Relaxed structures: Im-3m Na(100) on I4/mcm Mo2B(211)

4 cells of Na(100) on 2 of Mo2B(211), with [010] along [11-3]; the film is strained by −2.1% and −3.3% in the plane and +4.4% along its normal. The learned potential PET-MAD placed the film on the substrate, for up to three pairs of terminations. DFT then relaxed up to 6 Å on each side of the interface, with the rest of the substrate held and the rest of the film rigid, and the same atoms of each slab alone.

The interface (B24Mo48Na24), relaxed in r2SCAN+rVV10:
96
Lattice="3.7016 7.242 0 -5.4545 7.242 0 0 0 38.4" pbc="T T F"
B 0.954 3.382 6.95
B 0.078 10.623 6.95
Mo -1.217 6.933 7.135
Mo 3.361 6.933 7.135
Mo -1.343 3.886 7.224
Mo -2.219 11.128 7.224
Mo -3.327 8.633 7.37
Mo 1.251 8.633 7.37
B -0.086 2.003 7.455
B -0.962 9.245 7.455
Mo -3.577 5.62 7.56
Mo 1.001 5.62 7.56
B -2.508 7.12 9.014
B 2.07 7.12 9.014
Mo 0.91 3.437 9.19
Mo 0.033 10.679 9.19
Mo -1.277 5.149 9.417
Mo -4.753 7.688 9.362
Mo -0.175 7.688 9.362
Mo -2.154 12.391 9.417
Mo -1.42 2.196 9.739
Mo -2.297 9.438 9.739
B -3.527 5.734 9.888
B 1.051 5.734 9.888
B -0.363 3.786 11.145
B -1.24 11.028 11.145
Mo -2.435 7.222 11.302
Mo 2.143 7.222 11.302
Mo 0.796 1.82 11.638
Mo -2.599 4.218 11.605
Mo 1.979 4.218 11.605
Mo -0.081 9.062 11.638
Mo -0.179 6.054 11.99
Mo -1.056 13.296 11.99
B -1.493 2.159 12.166
B -2.37 9.401 12.166
B -3.604 7.692 13.264
B 0.974 7.692 13.264
Mo -0.34 3.797 13.44
Mo -1.217 11.039 13.44
Mo -0.422 0.796 13.792
Mo -2.521 5.636 13.84
Mo 2.059 5.641 13.839
Mo -1.302 8.037 13.785
Mo -3.521 9.863 14.167
Mo 1.063 9.861 14.174
B -0.172 6.06 14.304
B -1.059 13.29 14.311
B -2.418 11.412 15.536
B -1.542 4.158 15.553
Mo -3.676 7.653 15.692
Mo 0.901 7.659 15.708
Mo 0.787 4.682 15.991
Mo -0.088 11.925 15.997
Mo -0.351 2.18 16.094
Mo -1.231 9.429 16.063
Mo -1.394 6.448 16.26
Mo 3.184 6.46 16.278
B -3.472 9.971 16.441
B 1.116 9.972 16.455
Mo -1.51 4.23 17.88
Mo -2.392 11.468 17.851
B -0.442 7.843 17.988
B -5.016 7.871 17.99
Mo -2.652 8.441 18.079
Mo 1.915 8.441 18.131
Mo -3.755 5.947 18.242
Mo 0.828 5.947 18.233
Mo -0.204 10.155 18.329
Mo 0.708 2.969 18.35
B -1.454 6.437 18.499
B 3.147 6.463 18.543
Na -0.603 7.593 20.623
Na -4.644 8.055 20.599
Na -2.199 11.989 20.701
Na -2.168 3.642 20.77
Na 0.516 4.206 22.362
Na 2.056 7.786 22.793
Na -3.279 6.024 22.99
Na -1.472 9.652 23.033
Na -4.309 8.772 24.924
Na -2.287 3.281 24.956
Na -0.507 6.798 24.972
Na -2.409 12.383 24.987
Na 0.354 4.182 27.172
Na -3.299 5.993 27.172
Na 2.205 7.803 27.172
Na -1.448 9.614 27.172
Na -2.396 3.276 29.332
Na -0.545 6.897 29.332
Na -4.198 8.707 29.332
Na -2.347 12.328 29.332
Na 0.363 4.182 31.595
Na -3.29 5.993 31.595
Na 2.214 7.803 31.595
Na -1.439 9.614 31.595

The strained slab of Im-3m Na(100) alone (Na24), relaxed in r2SCAN+rVV10:
24
Lattice="3.7016 7.242 0 -5.4545 7.242 0 0 0 24" pbc="T T F"
Na -2.39 3.264 6.502
Na -0.539 6.885 6.502
Na -4.192 8.695 6.502
Na -2.341 12.316 6.502
Na 0.355 4.169 8.765
Na -3.298 5.979 8.765
Na 2.206 7.79 8.765
Na -1.447 9.6 8.765
Na -2.401 3.263 10.927
Na -0.55 6.884 10.927
Na -4.203 8.694 10.927
Na -2.352 12.316 10.927
Na 0.351 4.169 13.075
Na -3.302 5.98 13.075
Na 2.201 7.79 13.075
Na -1.451 9.601 13.075
Na -2.399 3.262 15.235
Na -0.548 6.883 15.235
Na -4.201 8.694 15.235
Na -2.35 12.315 15.235
Na 0.36 4.169 17.498
Na -3.293 5.98 17.498
Na 2.211 7.79 17.498
Na -1.442 9.601 17.498
